Relaxed point defects in Ni2As (Cmc21)

Each is one defect in a periodic cell, named by the atoms that it adds and removes. Nearby atoms may have rearranged, and its site needn't be the most stable one. Unless it was free, the lattice is the bulk crystal's, which may come from another functional.

One interstitial C atom (As16CNi32), relaxed in r2SCAN with the lattice free:
49
Lattice="-6.544 -0.0205 5.9771 -4.9097 -7.6388 0.0238 22.9101 15.2788 -0.0447" pbc="T T T"
Ni 14.731 8.182 -0.01
Ni -3.287 -4.915 0.247
Ni 8.212 2.567 0.164
Ni 4.992 2.68 0.242
Ni 16.286 10.276 0.221
Ni -1.552 -1.303 1.035
Ni 1.544 -1.176 0.996
Ni 13.035 6.309 1.01
Ni 9.888 6.416 0.977
C 8.159 5.749 1.278
As -3.27 -3.016 1.63
As 11.462 4.553 1.641
As -0.001 -3.065 1.664
As 4.913 0.923 1.768
As 1.596 0.995 1.763
As 13.101 8.473 1.761
As 16.396 8.501 1.758
As 8.193 3.97 1.953
Ni -4.961 -4.998 2.323
Ni 3.302 2.605 2.278
Ni 6.448 2.57 2.404
Ni 14.845 10.189 2.374
Ni 8.172 6.975 2.785
Ni -3.254 -0.605 2.983
Ni 0.027 -0.609 2.995
Ni 11.43 7.032 2.967
Ni -4.88 -2.626 3.24
Ni -1.662 -2.639 3.236
Ni 6.513 4.972 3.269
Ni 9.865 4.968 3.272
Ni -1.576 1.327 4.023
Ni 1.686 1.279 4.005
Ni 9.73 8.918 4.001
Ni 13.097 8.978 3.979
As 0.037 3.105 4.606
As 3.269 3.099 4.587
As -4.945 -0.825 4.712
As -1.595 -0.847 4.722
As 6.55 6.74 4.749
As 11.395 10.685 4.664
As 14.78 10.696 4.669
As 9.825 6.746 4.75
Ni -6.486 -2.587 5.326
Ni 4.86 5.025 5.306
Ni 8.198 5.096 5.286
Ni -3.292 -2.403 5.4
Ni 11.447 8.296 5.93
Ni 0.021 0.575 5.975
Ni -3.271 0.719 5.961
